Relaxed crystal structures

YFe2 (Fd-3m), relaxed in BEEF-vdW:
{"group": "Fd-3m", "origin": 2, "cell": {"a": 7.352}, "sites": [["Y", "8a", 0.125, 0.125, 0.125], ["Fe", "16d", 0.5, 0.5, 0.5]]}

ScFe2 (Fd-3m), relaxed in r2SCAN:
{"group": "Fd-3m", "origin": 2, "cell": {"a": 7.04}, "sites": [["Sc", "8a", 0.125, 0.125, 0.125], ["Fe", "16d", 0.5, 0.5, 0.5]]}
